Relaxed surfaces of NiSnO3 (R3c)

Miller indices refer to the conventional cell with roughly a = 5.2 Å, c = 13.8 Å. A slab's termination, or an adsorbate's site, needn't be the most stable one. Unless it was free, the lattice is the bulk crystal's, which may come from another functional.

A (01-12) slab (6 Ni, 18 O and 6 Sn atoms, net moment 0.6 μB), relaxed in r2SCAN+U with the first 10 atoms held:
30
Lattice="5.2208 0 0 0 5.5588 0 0 0 24.1652" pbc="T T F"
O 1.818 1.606 10.939
O 0.793 4.385 10.939
Sn 0 2.444 11.301
Sn 2.61 5.223 11.301
O 4.182 0.874 12.072
O 3.649 3.653 12.072
Ni 2.61 2.075 12.857
Ni 0 4.855 12.857
O 1.832 0.129 13.226
O 0.779 2.909 13.226
O 3.397 1.217 7.052
O 4.434 3.997 7.052
Sn 5.119 2.128 7.542
Sn 2.712 4.908 7.542
O 1.039 0.533 8.175
O 1.571 3.313 8.175
Ni 2.574 1.745 9.045
Ni 0.037 4.525 9.045
O 4.414 2.595 9.422
O 3.417 5.374 9.422
O 3.393 1.964 14.66
O 4.459 4.765 14.671
Sn 5.215 2.79 15.147
Sn 2.62 5.556 15.135
O 1.065 1.223 15.927
O 1.59 3.982 15.937
Ni 2.711 2.406 16.561
Ni 5.091 5.222 16.591
O 3.448 0.611 16.921
O 4.361 3.342 16.906

A (11-20) slab (8 Ni, 24 O and 8 Sn atoms), relaxed in r2SCAN+U:
40
Lattice="5.5588 0 0 0.6553 7.5979 0 0 0 24.1886" pbc="T T F"
O 0.319 2.055 7.172
O 3.994 4.603 7.43
O 2.588 6.879 7.47
Ni 4.374 2.796 8.121
Sn 1.655 1.138 8.208
Ni 4.452 6.457 8.186
Sn 2.217 4.967 8.264
O 3.711 0.796 8.85
O 2.313 3.047 8.953
O 0.541 5.687 9.153
O 3.335 5.758 9.846
O 5.03 3.062 10.025
O 0.91 0.771 10.055
Sn 4.503 1.145 10.735
Ni 1.41 2.677 10.796
Sn 4.911 4.93 10.798
Ni 1.73 6.52 10.828
O 5.345 6.868 11.534
O 1.286 4.578 11.566
O 2.969 1.9 11.823
O 0.189 1.9 12.366
O 4.066 4.578 12.622
O 2.566 6.868 12.654
Ni 4.189 2.678 13.393
Sn 2.132 4.93 13.391
Ni 4.509 6.52 13.361
Sn 1.724 1.144 13.453
O 3.69 0.77 14.134
O 2.25 3.062 14.164
O 0.556 5.758 14.343
O 3.32 5.687 15.036
O 5.092 3.047 15.236
O 0.931 0.795 15.338
Sn 4.997 4.968 15.924
Sn 4.434 1.137 15.981
Ni 1.673 6.456 16.002
Ni 1.593 2.795 16.068
O 5.368 6.878 16.719
O 1.215 4.603 16.758
O 3.097 2.054 17.017

A (0001) slab (6 Ni, 18 O and 6 Sn atoms, net moment 1.6 μB), relaxed in r2SCAN+U with the first 10 atoms held:
30
Lattice="5.2208 0 0 -2.6104 4.5214 0 0 0 27.7574" pbc="T T F"
Ni 0 3.014 11.811
O 3.649 0.008 12.711
O 0.793 1.357 12.711
O 3.389 3.156 12.711
Sn 2.61 1.507 13.612
Ni 0 0 14.146
O 1.832 0.142 15.046
O 4.182 1.515 15.046
O 1.818 2.864 15.046
Sn 0 3.014 15.947
Ni 0 0 7.702
O 3.417 0.098 8.094
O 0.987 1.514 8.094
O 3.428 2.91 8.094
Sn 0 3.014 8.989
Ni 2.61 1.507 9.269
O -0.837 1.639 10.38
O 1.61 2.977 10.38
O -0.773 4.427 10.38
Sn 0 0 11.27
Ni 2.61 1.507 16.482
O 0.772 1.624 17.38
O -1.59 3.04 17.38
O 0.817 4.378 17.38
Sn 0 0 18.387
Ni 0 3.014 18.739
O -0.767 1.451 19.684
O 1.738 3.131 19.684
O -0.97 4.46 19.684
Sn 2.61 1.507 20.397

A (11-23) slab (10 Ni, 30 O and 10 Sn atoms, net moment 2 μB), relaxed in r2SCAN+U with the first 14 atoms held:
50
Lattice="5.5588 0 0 2.4517 8.704 0 0 0 25.4127" pbc="T T F"
O 4.385 0.322 10.765
Sn 2.444 0.877 11.437
Ni 4.527 6.554 11.697
O 2.581 7.093 12.369
O 0.874 1.475 12.584
Sn 5.223 3.226 12.576
O 1.606 4.098 12.596
Ni 4.855 0.198 12.837
O 3.653 1.955 12.816
O 5.36 8.041 12.829
O 4.385 5.02 13.043
Sn 2.444 5.575 13.715
Ni 2.075 2.547 13.976
O 5.688 3.087 14.648
Ni 6.792 6.212 7.524
O 4.972 6.513 7.899
O 3.096 0.739 7.965
O 3.956 3.387 8.016
O 0.602 1.241 8.18
Sn 2.121 2.539 8.194
O 6.722 4.37 8.258
O 2.395 7.369 8.346
Ni 4.08 8.295 8.263
Sn 4.798 4.863 9.129
Ni 4.556 1.725 9.278
O 2.595 2.45 10.174
O 3.293 5.454 10.347
Sn 2.114 7.231 10.336
O 4.05 8.125 10.307
O 5.376 3.323 10.495
O 6.098 5.94 10.517
Ni 1.702 4.233 10.601
O 4.729 0.112 14.881
O 6.453 6.185 14.881
Sn 5.26 7.928 14.862
O 2.921 4.023 15.046
Ni 4.872 4.907 15.101
O 3.673 6.654 15.075
O 1.934 1.02 15.247
Sn 5.503 1.605 16.082
Ni 2.178 7.293 16.297
Sn 2.823 3.926 17.047
O 5.677 7.871 16.955
O 4.675 4.745 17.104
Ni 2.334 0.89 17.217
O 3.835 2.061 17.167
O 0.633 0.086 17.31
O 1.378 2.529 17.391
O 1.923 5.644 17.575
Sn 5.581 6.159 18.316

A (10-14) slab (8 Ni, 24 O and 8 Sn atoms, net moment 0.2 μB), relaxed in r2SCAN+U with the first 18 atoms held:
40
Lattice="5.2208 0 0 0 7.6261 0 0 0 25.3564" pbc="T T F"
O 1.832 3.5 10.75
O 3.389 7.313 10.75
Sn 2.61 1.542 11.048
Sn 2.61 5.356 11.048
Ni 0 3.061 11.549
Ni 0 6.874 11.549
O 0.793 1.109 11.852
O 4.428 4.922 11.852
O 3.649 2.176 12.678
O 1.572 5.989 12.678
O 0.779 3.261 13.519
O 4.442 7.074 13.519
Sn 0 1.304 13.817
Sn 0 5.117 13.817
Ni 2.61 2.822 14.318
Ni 2.61 6.635 14.318
O 1.818 0.871 14.621
O 3.403 4.684 14.621
O 1.517 6.373 7.189
O 0.65 3.575 7.9
O 4.33 7.621 7.958
Sn 0.057 5.636 8.208
Sn 5.212 1.696 8.395
Ni 2.558 7.061 8.704
Ni 2.46 3.366 8.819
O 1.859 1.375 9.022
O 3.44 5.129 8.979
O 4.124 2.461 9.892
O 1.033 6.191 9.933
O 4.137 1.963 15.398
O 1.053 5.74 15.468
O 1.693 3.088 16.326
O 3.308 6.809 16.353
Sn 2.718 4.794 16.537
Sn 2.52 1.091 16.678
Ni 5.152 6.502 16.995
Ni 5.078 2.536 17.168
O 0.72 0.586 17.309
O 4.476 4.606 17.399
O 3.582 1.859 18.108

A (11-26) slab (12 Ni, 36 O and 12 Sn atoms, net moment 0.1 μB), relaxed in r2SCAN+U with the first 20 atoms held:
60
Lattice="7.6261 0 0 -3.5742 8.3064 0 0 0 23.6842" pbc="T T F"
O 5.161 0.426 10.621
O 2.653 6.227 10.63
Sn 1.781 2.407 10.773
Sn 5.594 2.407 10.773
O 3.739 3.241 10.794
O -2.226 7.237 11.15
Ni -0.274 8.086 11.171
Ni 3.539 8.086 11.171
O -0.074 1.772 11.313
O -1.16 4.269 11.323
O 2.653 1.305 12.371
O 1.587 3.81 12.361
Sn -1.793 5.791 12.513
Sn 2.02 5.791 12.513
O 0.165 6.625 12.535
O 5.4 2.315 12.89
Ni -0.274 3.163 12.912
Ni 3.539 3.163 12.912
O 3.978 5.156 13.054
O 2.892 7.653 13.063
O 1.076 2.055 7.081
O -0.411 4.689 7.081
O -1.385 7.81 7.203
O 3.547 3.227 7.306
Sn 1.469 3.944 7.409
Ni 3.065 1.177 7.526
Sn 5.382 3.998 7.452
O 5.087 0.58 7.634
Ni 6.997 1.294 7.748
O 2.357 5.711 7.848
O 6.277 2.846 8.883
O 5.123 5.354 8.919
Sn 1.754 7.383 8.936
Sn -1.981 7.388 8.991
O 3.737 8.139 9.026
O 1.349 3.884 9.465
Ni -0.496 4.751 9.518
Ni 3.259 4.766 9.512
O 2.455 0.952 9.551
O -0.048 6.679 9.595
O -0.961 4.653 14.087
O -2.01 7.18 14.097
O 0.184 1.787 14.242
Sn 2.003 0.841 14.271
Sn 5.889 0.854 14.28
O 1.786 5.751 14.645
O 2.975 2.751 14.748
Ni -0.097 6.539 14.738
O 4.006 0.253 14.794
Ni 3.768 6.609 14.771
Sn 2.173 4.221 15.836
O 3.219 8.209 15.807
Sn -1.576 4.344 16.023
O 5.638 2.361 16.079
Ni 3.78 1.603 16.24
O 4.018 4.97 16.193
O 1.952 0.967 16.324
Ni 0.087 1.589 16.319
O -0.749 6.011 16.521
O 0.51 3.511 16.612

A (11-26) slab (12 Ni, 36 O and 12 Sn atoms, net moment 1.2 μB), relaxed in r2SCAN+U with the first 20 atoms held:
60
Lattice="7.6261 0 0 -3.5742 8.3064 0 0 0 23.6842" pbc="T T F"
O 5.161 0.426 10.621
O 2.653 6.227 10.63
Sn 1.781 2.407 10.773
Sn 5.594 2.407 10.773
O 3.739 3.241 10.794
O -2.226 7.237 11.15
Ni -0.274 8.086 11.171
Ni 3.539 8.086 11.171
O -0.074 1.772 11.313
O -1.16 4.269 11.323
O 2.653 1.305 12.371
O 1.587 3.81 12.361
Sn -1.793 5.791 12.513
Sn 2.02 5.791 12.513
O 0.165 6.625 12.535
O 5.4 2.315 12.89
Ni -0.274 3.163 12.912
Ni 3.539 3.163 12.912
O 3.978 5.156 13.054
O 2.892 7.653 13.063
O 1.034 2.049 7.113
O -1.335 7.868 7.209
Sn 5.38 4.003 7.32
O -0.317 4.809 7.306
Sn 1.476 3.936 7.477
Ni 3.066 1.215 7.616
O 5.046 0.578 7.668
O 3.457 3.235 7.68
Ni 6.926 1.335 7.759
O 2.38 5.731 7.858
O 6.231 2.869 8.878
O 5.126 5.37 8.853
Sn 1.76 7.36 8.94
Sn -2.004 7.362 9.013
O 3.745 8.152 9.007
O 1.327 3.899 9.52
Ni -0.539 4.74 9.454
Ni 3.285 4.74 9.463
O 2.431 0.924 9.571
O -0.07 6.702 9.589
O -0.958 4.655 14.098
O -2.007 7.177 14.108
O 0.183 1.785 14.247
Sn 2.003 0.841 14.257
Sn 5.88 0.855 14.263
O 1.79 5.762 14.655
Ni -0.096 6.536 14.735
O 4.003 0.25 14.804
O 2.981 2.748 14.757
Ni 3.767 6.617 14.76
Sn 2.175 4.223 15.83
O 3.22 8.219 15.805
Sn -1.586 4.34 16.016
O 5.643 2.356 16.09
Ni 3.774 1.598 16.243
O 4.023 4.973 16.197
O 1.935 0.962 16.318
Ni 0.08 1.597 16.303
O -0.721 5.991 16.531
O 0.513 3.503 16.611

A (01-15) slab (10 Ni, 30 O and 10 Sn atoms), relaxed in r2SCAN+U with the first 18 atoms held:
50
Lattice="5.2208 0 0 2.6104 8.8657 0 0 0 25.9465" pbc="T T F"
Ni 2.61 5.144 11.214
O 3.649 6.906 11.18
Sn 2.61 8.655 11.156
O 4.428 1.699 11.661
O 6 5.739 11.904
Sn 2.61 2.301 12.347
O 1.572 0.552 12.371
Ni 5.221 7.656 12.404
O 3.403 4.21 12.852
O 7.052 8.251 13.095
Sn 5.221 4.812 13.538
Ni 5.221 1.301 13.595
O 1.039 3.063 13.562
O 4.428 6.721 14.043
O 3.389 1.896 14.286
Sn 2.61 7.323 14.729
Ni 2.61 3.813 14.786
O 6.793 5.575 14.753
O 3.106 4.774 7.109
O 7.007 8.321 7.429
Ni 2.728 6.53 7.702
Sn 5.207 1.166 7.814
O 6.018 2.933 8.016
O 4.455 7.157 8.374
O 3.506 1.843 8.646
Sn 2.613 3.725 8.653
Ni 5.305 8.852 8.758
O 1.801 5.597 9.304
O 0.87 0.734 9.587
Sn 5.189 6.15 9.935
O 4.193 4.371 9.981
Ni 5.27 2.699 10.1
O 6.036 8.077 10.442
O 1.869 3.242 10.678
O 0.792 0.354 15.192
O 4.414 4.415 15.456
Sn 2.596 0.894 15.924
Ni 5.253 6.329 15.964
O 6.303 8.055 15.994
O 1.817 2.934 16.426
O 3.454 6.861 16.608
Sn 5.189 3.545 17.063
O 4.29 1.759 17.257
Ni 2.734 8.748 17.411
O 6.005 5.294 17.643
O 1.881 0.7 17.821
Ni 2.665 2.389 18.204
Sn 2.624 5.9 18.184
O 3.573 4.133 18.4
O 2.365 7.595 19.011

A (10-17) slab (12 Ni, 36 O and 12 Sn atoms, net moment 0.4 μB), relaxed in r2SCAN+U with the first 25 atoms held:
60
Lattice="5.2208 0 0 -2.6104 11.5375 0 0 0 25.7833" pbc="T T F"
O 4.182 1.002 10.801
Sn 2.61 4.131 11.2
O 0.793 7.605 11.17
Ni 0 5.725 11.322
O 1.832 2.258 11.357
O -1.572 8.838 11.716
Sn 2.61 0.429 12.116
O -0.793 3.903 12.085
Ni 0 2.023 12.237
O 0.779 10.094 12.272
O 1.572 5.137 12.631
O 0.793 0.201 13
Sn 0 8.265 13.031
O -0.779 6.392 13.187
Ni 2.61 9.859 13.152
O 3.649 1.435 13.546
Sn 0 4.563 13.946
O 1.818 8.037 13.915
O 0.779 2.691 14.102
Ni 2.61 6.158 14.067
O -1.039 9.271 14.461
O 3.403 4.336 14.83
Sn 0 0.862 14.861
Ni 2.61 2.456 14.983
O 1.832 10.527 15.017
O 1.484 4.122 7.207
O -0.94 5.307 7.614
O 3.654 0.56 8.107
Sn 0.045 3.509 8.36
Ni 2.53 5.082 8.486
O 1.812 7.025 8.47
O 0.829 1.698 8.624
Sn -0.09 6.723 8.6
O -0.975 8.407 8.989
Sn 5.145 0.017 9.333
O 3.445 3.39 9.331
Ni 2.644 1.506 9.42
O 1.803 9.708 9.58
O 0.976 4.714 9.881
Sn 2.602 7.957 10.18
O -0.844 11.288 10.231
O 3.493 6.02 10.336
Ni -0.003 9.477 10.424
O 1.086 5.543 15.367
O 1.834 0.611 15.696
Sn 2.615 8.712 15.781
O 3.492 6.853 15.972
Ni 0.025 10.108 16.13
O 4.195 1.927 16.323
Sn 2.752 5.044 16.701
Ni 0.112 6.59 16.748
O 0.878 8.34 16.674
O 1.922 3.155 16.97
O -1.638 9.744 17.205
Sn 2.517 1.231 17.491
Ni 0.069 3.011 17.607
O -0.643 4.82 17.559
O 0.811 11.111 17.94
Ni 2.668 11.002 18.21
O 0.751 1.27 18.448
